Relaxed structures: Sr3RuFe2O9

In Sr3RuFe2O9, every Sr atom was replaced by Ca, Ba or Pb. Each began in the structure of Sr3RuFe2O9, and the atoms and the lattice relaxed within its symmetry.

Sr3RuFe2O9 (P4/mmm), spin-polarized, relaxed in PBEsol (VASP):
{"group": "P4/mmm", "cell": {"a": 3.81, "c": 11.703}, "sites": [["Fe", "2h", 0.5, 0.5, 0.1615], ["O", "1c", 0.5, 0.5, 0], ["O", "2e", 0, 0.5, 0.5], ["O", "2h", 0.5, 0.5, 0.3307], ["O", "4i", 0, 0.5, 0.1642], ["Ru", "1d", 0.5, 0.5, 0.5], ["Sr", "1a", 0, 0, 0], ["Sr", "2g", 0, 0, 0.3183]]}

Sr3RuFe2O9 (P4/mmm), spin-polarized, relaxed in rMS-RPBEl (VASP) (doubtful):
{"group": "P4/mmm", "cell": {"a": 3.903, "c": 11.798}, "sites": [["Fe", "2h", 0.5, 0.5, 0.1632], ["O", "1c", 0.5, 0.5, 0], ["O", "2e", 0, 0.5, 0.5], ["O", "2h", 0.5, 0.5, 0.3316], ["O", "4i", 0, 0.5, 0.1649], ["Ru", "1d", 0.5, 0.5, 0.5], ["Sr", "1a", 0, 0, 0], ["Sr", "2g", 0, 0, 0.3227]]}

Ca3RuFe2O9 (P4/mmm), spin-polarized, unstable to distortion according to a learned potential, relaxed in r2SCAN (VASP) (doubtful):
{"group": "P4/mmm", "cell": {"a": 3.811, "c": 11.502}, "sites": [["Ca", "1a", 0, 0, 0], ["Ca", "2g", 0, 0, 0.3143], ["Fe", "2h", 0.5, 0.5, 0.163], ["O", "1c", 0.5, 0.5, 0], ["O", "2e", 0, 0.5, 0.5], ["O", "2h", 0.5, 0.5, 0.3301], ["O", "4i", 0, 0.5, 0.1647], ["Ru", "1d", 0.5, 0.5, 0.5]]}

Pb3RuFe2O9 (P4/mmm), spin-polarized, unstable to distortion according to a learned potential, relaxed in r2SCAN (VASP) (doubtful):
{"group": "P4/mmm", "cell": {"a": 3.9, "c": 11.852}, "sites": [["Fe", "2h", 0.5, 0.5, 0.1636], ["O", "1c", 0.5, 0.5, 0], ["O", "2e", 0, 0.5, 0.5], ["O", "2h", 0.5, 0.5, 0.3344], ["O", "4i", 0, 0.5, 0.1672], ["Pb", "1a", 0, 0, 0], ["Pb", "2g", 0, 0, 0.3168], ["Ru", "1d", 0.5, 0.5, 0.5]]}

Pb3RuFe2O9 (P4/mmm), spin-polarized, unstable to distortion according to a learned potential, relaxed in rMS-RPBEl (VASP) (doubtful):
{"group": "P4/mmm", "cell": {"a": 3.897, "c": 12.017}, "sites": [["Fe", "2h", 0.5, 0.5, 0.1643], ["O", "1c", 0.5, 0.5, 0], ["O", "2e", 0, 0.5, 0.5], ["O", "2h", 0.5, 0.5, 0.3319], ["O", "4i", 0, 0.5, 0.1664], ["Pb", "1a", 0, 0, 0], ["Pb", "2g", 0, 0, 0.3135], ["Ru", "1d", 0.5, 0.5, 0.5]]}

Ca3RuFe2O9 (P4/mmm), held on the lattice of Sr3RuFe2O9, spin-polarized, relaxed in PBEsol (VASP):
{"group": "P4/mmm", "cell": {"a": 3.81, "c": 11.703}, "sites": [["Ca", "1a", 0, 0, 0], ["Ca", "2g", 0, 0, 0.3042], ["Fe", "2h", 0.5, 0.5, 0.1613], ["O", "1c", 0.5, 0.5, 0], ["O", "2e", 0, 0.5, 0.5], ["O", "2h", 0.5, 0.5, 0.3295], ["O", "4i", 0, 0.5, 0.1636], ["Ru", "1d", 0.5, 0.5, 0.5]]}

Ca3RuFe2O9 (P4/mmm), held on the lattice of Sr3RuFe2O9, spin-polarized, relaxed in r2SCAN (VASP) (doubtful):
{"group": "P4/mmm", "cell": {"a": 3.879, "c": 11.693}, "sites": [["Ca", "1a", 0, 0, 0], ["Ca", "2g", 0, 0, 0.3118], ["Fe", "2h", 0.5, 0.5, 0.1628], ["O", "1c", 0.5, 0.5, 0], ["O", "2e", 0, 0.5, 0.5], ["O", "2h", 0.5, 0.5, 0.3322], ["O", "4i", 0, 0.5, 0.1656], ["Ru", "1d", 0.5, 0.5, 0.5]]}
